Relaxed point defects in Eu3FeO6 (Cmc21)

Each is one defect in a periodic cell, named by the atoms that it adds and removes. Nearby atoms may have rearranged, and its site needn't be the most stable one. Unless it was free, the lattice is the bulk crystal's, which may come from another functional.

One interstitial O atom (Eu18Fe6O37, net moment 78 μB), relaxed in r2SCAN+U with the lattice free:
61
Lattice="9.0987 -0.0182 -5.512 4.5479 -5.7447 -11.0453 4.5476 5.6724 -11.008" pbc="T T T"
O 16.711 0.149 -26.082
O 13.61 -0.533 -23.595
Eu 11.889 -1.256 -21.822
Eu 15.371 -1.268 -21.837
Fe 13.681 2.101 -21.618
O 13.622 -2.524 -20.761
O 13.656 0.389 -20.83
O 10.554 0.164 -20.554
O 15.076 2.937 -20.645
Eu 9.061 -1.222 -19.305
Eu 11.884 1.152 -19.044
Fe 13.657 -2.246 -18.9
O 13.637 -0.545 -18.119
O 13.642 2.424 -17.991
O 12.26 -3.086 -17.915
O 10.485 2.663 -17.889
O 7.598 -0.21 -17.802
O 10.496 -0.224 -17.816
Eu 9.058 1.171 -16.541
Eu 11.761 -1.372 -16.388
Eu 10.827 4.473 -16.317
Fe 9.038 -3.58 -16.154
O 12.918 0.477 -15.538
O 7.655 -2.749 -15.161
O 9.086 3.219 -15.223
O 10.436 -2.77 -15.145
O 12.228 3.065 -15.112
O 7.595 0.134 -15.046
O 10.458 0.127 -15.05
Eu 9.07 -1.243 -13.804
Eu 7.347 -4.554 -13.592
Eu 10.834 -4.518 -13.585
Eu 11.792 1.23 -13.551
Eu 6.288 1.158 -13.538
Fe 9.043 3.496 -13.353
O 9.074 -3.288 -12.475
O 5.959 -3.079 -12.425
O 7.659 2.668 -12.357
O 10.456 2.689 -12.365
O 7.667 -0.217 -12.308
O 10.54 -0.201 -12.295
Eu 4.554 -4.537 -11.047
Eu 9.091 1.175 -11.019
Eu 6.429 -1.377 -10.87
Fe 4.54 2.308 -10.626
O 5.274 0.485 -10.041
O 4.546 -2.421 -9.775
O 7.739 -2.764 -9.602
O 5.927 3.078 -9.579
O 7.717 0.122 -9.527
O 10.58 0.141 -9.542
Eu 9.127 -1.226 -8.277
Eu 6.36 1.213 -8.035
Fe 4.552 -2.19 -7.898
O 4.554 -0.448 -7.149
O 4.537 2.437 -6.972
O 3.135 -3.002 -6.913
O 7.655 -0.201 -6.77
Eu 2.786 -1.227 -5.325
O 4.522 0.447 -4.32
O 1.456 -0.181 -1.256
